Tetragonal SrGeN from first principles

This crystal was derived from CaGeN (P4/nmm; itself a constructed crystal) by replacing Ca by Sr.

Method
We optimised the atoms and lattice with plane-wave r2SCAN in our DFT code, keeping the symmetry. For comparison we relaxed it with the hybrid HSE06 (our DFT code), PBEsol (our DFT code) and the machine-learned potential MACE-MPA-0.

Computing times, on virtual CPUs of a shared AMD EPYC server
Method | k-points | One run
r2SCAN (our DFT code) | 10×10×5 | 47 s on 1 CPU
PBEsol (our DFT code) | 10×10×5 | 27 s on 1 CPU
rSCAN (GPAW) | 10×10×5 | not given
HSE06 (our DFT code) | 10×10×5 | 35 s on 6 CPUs
MACE-MPA-0 | n/a | under 1 s on 1 CPU
One run is the wall time to compute the 6-atom cell from scratch, at fixed geometry with those k-points, plus any analysis of its bands, orbitals and charges, which differs between methods.

HSE06 tends to make a metal's bands too wide and its moments too large, so a GGA is often nearer to measurement. The density of states is a broadened average over interpolated bands, and can be 20% or more from the value at the Fermi level itself.

Properties
Property | r2SCAN | HSE06 | PBEsol | MACE-MPA-0
Formation energy (eV/atom) | −0.683 | −0.523 | −0.660 | −0.602
Volume per atom (Å³) | 18.59 | 18.46 | 18.08 | 19.17
Bulk modulus (GPa) | 70 | 70 | 72 | 55
Density of states within 0.4 eV of E_F (states/eV per atom) | 0.19 | 0.16 | 0.19 | n/a
Shear modulus (GPa) | 28 | 31 | 35 | 28
Debye temperature from elasticity (K) | 293 | 308 | 324 | 291

It has no band gap in r2SCAN, and the states at the Fermi level are mainly Ge p and N p. It has none in HSE06 either.

Stability
At 0 K, PBEsol finds no imaginary vibration at the zone centre.

Structure
The crystal is tetragonal, P4/nmm (No. 129, origin choice 1), with a = 3.871 Å, c = 7.441 Å. Its sites are N 2c (0, 1/2, 0.182); Sr 2c (1/2, 0, 0.164); Ge 2c (0, 1/2, 0.426).